Relaxed structures: Fm-3m Ag(100) on Fd-3m CoCr2O4(100)

4 cells of Ag(100) on 1 of CoCr2O4(100), with [01-1] along [011]; the film is strained by +1.7% and +1.7% in the plane and −2.4% along its normal. The learned potential PET-MAD placed the film on the substrate, for up to three pairs of terminations. DFT then relaxed up to 6 Å on each side of the interface, with the rest of the substrate held and the rest of the film rigid, and the same atoms of each slab alone.

The interface (Ag24Co9Cr18O36), relaxed in r2SCAN+rVV10:
87
Lattice="5.8707 0 0 0 5.8707 0 0 0 44.8" pbc="T T F"
O 1.274 0.943 7.049
O 4.358 5.596 7.026
Cr 2.889 0.494 7.392
Co 5.846 0.055 8.084
O 2.992 1.593 9.14
O 2.875 4.175 9.191
Cr 1.483 2.883 9.336
O 0.007 4.242 9.317
O 5.824 1.663 9.399
Cr 4.352 2.994 9.39
Co 2.94 5.802 10.323
O 1.328 2.924 11.299
O 4.535 2.963 11.324
Cr 5.854 1.473 11.376
Cr 0.02 4.411 11.358
O 1.333 0.003 11.455
O 4.54 5.866 11.459
Co 2.923 2.937 12.434
O 0 1.339 13.36
O 0 4.532 13.36
Cr 1.468 0 13.451
Cr 4.403 0 13.451
O 2.935 1.339 13.542
O 2.935 4.532 13.542
Co 0 2.935 14.489
O 1.596 0 15.436
O 4.275 0 15.436
Cr 2.935 1.468 15.526
Cr 2.935 4.403 15.526
O 1.596 2.935 15.617
O 4.275 2.935 15.617
Co 0 0 16.564
O 2.935 1.596 17.511
O 2.935 4.275 17.511
Cr 1.468 2.935 17.602
Cr 4.403 2.935 17.602
O 0 1.596 17.693
O 0 4.275 17.693
Co 2.935 0 18.64
O 1.339 2.935 19.587
O 4.532 2.935 19.587
Cr 0 1.468 19.678
Cr 0 4.403 19.678
O 1.339 0 19.768
O 4.532 0 19.768
Co 2.935 2.935 20.726
O 5.869 1.311 21.646
O 5.869 4.56 21.646
Cr 1.487 0 21.764
Cr 4.38 0 21.763
O 2.934 1.343 21.846
O 2.934 4.528 21.845
Co 5.869 2.935 22.651
O 4.25 0 23.748
O 1.612 0 23.758
Cr 2.936 1.479 23.923
Cr 2.936 4.392 23.924
O 1.531 2.935 24.005
O 4.345 2.935 23.999
Co 5.862 0 24.817
Cr 0.005 2.935 25.155
O 5.803 1.412 26.052
O 5.802 4.458 26.051
Ag 1.486 1.461 27.743
Ag 1.486 4.411 27.743
Ag 4.239 1.452 27.762
Ag 4.239 4.419 27.762
Ag 2.847 0 29.741
Ag 5.799 0 29.72
Ag 2.852 2.936 29.723
Ag 5.796 2.936 29.708
Ag 1.385 1.471 31.72
Ag 4.324 1.47 31.713
Ag 1.385 4.4 31.721
Ag 4.324 4.401 31.713
Ag 2.854 0 33.703
Ag 5.79 0 33.703
Ag 2.854 2.936 33.703
Ag 5.79 2.936 33.703
Ag 1.384 1.466 35.706
Ag 4.319 1.466 35.706
Ag 1.384 4.402 35.706
Ag 4.319 4.402 35.706
Ag 2.85 0.001 37.661
Ag 5.786 0.001 37.661
Ag 2.85 2.936 37.661
Ag 5.786 2.936 37.661

The strained slab of Fm-3m Ag(100) alone (Ag24), relaxed in r2SCAN+rVV10:
24
Lattice="5.8707 0 0 0 5.8707 0 0 0 23.04" pbc="T T F"
Ag 1.383 1.466 6.564
Ag 4.318 1.466 6.564
Ag 1.383 4.402 6.564
Ag 4.318 4.402 6.564
Ag 2.851 2.933 8.52
Ag 5.787 2.933 8.52
Ag 2.851 5.868 8.52
Ag 5.787 5.868 8.52
Ag 1.384 1.464 10.523
Ag 4.32 1.464 10.523
Ag 1.384 4.4 10.523
Ag 4.32 4.4 10.523
Ag 2.854 2.933 12.517
Ag 5.789 2.933 12.517
Ag 2.854 5.868 12.517
Ag 5.789 5.868 12.517
Ag 1.383 1.463 14.52
Ag 4.318 1.463 14.52
Ag 1.383 4.398 14.52
Ag 4.318 4.398 14.52
Ag 2.85 2.933 16.476
Ag 5.785 2.933 16.476
Ag 2.85 5.868 16.476
Ag 5.785 5.868 16.476

The interface (Ag24Co9Cr18O36), relaxed in r2SCAN+rVV10:
87
Lattice="5.8707 0 0 0 5.8707 0 0 0 44.8" pbc="T T F"
O 4.264 0.396 7.08
Cr 2.861 1.28 7.55
O 1.461 2.316 7.467
Co 5.339 0.039 8.55
Cr 1.395 2.934 9.271
O 2.88 4.177 9.402
O 2.974 1.539 9.484
O 5.774 4.269 9.494
O 5.75 1.637 9.631
Cr 4.267 2.959 9.72
Co 2.92 5.746 10.559
O 1.301 2.946 11.439
Cr 0.012 1.48 11.594
O 4.528 2.964 11.598
Cr 0.025 4.402 11.596
O 1.327 5.868 11.682
O 4.547 5.855 11.681
Co 2.854 2.935 12.634
O 0 1.339 13.581
O 0 4.532 13.581
Cr 1.468 0 13.672
Cr 4.403 0 13.672
O 2.935 1.339 13.763
O 2.935 4.532 13.763
Co 0 2.935 14.71
O 1.596 0 15.657
O 4.275 0 15.657
Cr 2.935 1.468 15.748
Cr 2.935 4.403 15.748
O 1.596 2.935 15.838
O 4.275 2.935 15.838
Co 0 0 16.785
O 2.935 1.596 17.732
O 2.935 4.275 17.732
Cr 1.468 2.935 17.823
Cr 4.403 2.935 17.823
O 0 1.596 17.914
O 0 4.275 17.914
Co 2.935 0 18.861
O 1.339 2.935 19.808
O 4.532 2.935 19.808
Cr 0 1.468 19.899
Cr 0 4.403 19.899
O 1.339 0 19.99
O 4.532 0 19.99
Co 2.937 2.916 20.949
O 0.005 1.324 21.865
O 0.004 4.547 21.864
Cr 1.462 0.004 21.979
Cr 4.404 0.009 21.984
O 2.915 1.317 22.072
O 2.931 4.543 22.074
Co 0.107 2.934 22.956
O 4.288 2.945 23.923
Cr 2.924 4.359 23.986
O 1.607 5.845 24.008
O 4.281 5.866 23.957
Cr 2.931 1.497 24.087
O 1.644 2.945 24.088
Co 0.005 5.72 25.116
Cr 5.099 2.441 25.621
O 3.436 1.767 25.934
O 5.492 4.142 26.093
Ag 1.089 1.086 27.511
Ag 1.211 4.035 27.752
Ag 4.135 0.943 27.888
Ag 4 4 27.894
Ag 2.579 2.497 29.741
Ag 5.59 2.51 29.744
Ag 2.573 5.472 29.766
Ag 5.592 5.458 29.79
Ag 4.086 1.06 31.73
Ag 4.092 3.983 31.744
Ag 1.159 1.06 31.772
Ag 1.155 3.985 31.759
Ag 2.624 2.523 33.74
Ag 5.559 2.523 33.74
Ag 2.624 5.458 33.74
Ag 5.559 5.458 33.74
Ag 1.154 1.054 35.744
Ag 4.089 1.054 35.744
Ag 1.154 3.989 35.744
Ag 4.089 3.989 35.744
Ag 2.62 2.523 37.699
Ag 5.556 2.523 37.699
Ag 2.62 5.459 37.699
Ag 5.556 5.459 37.699
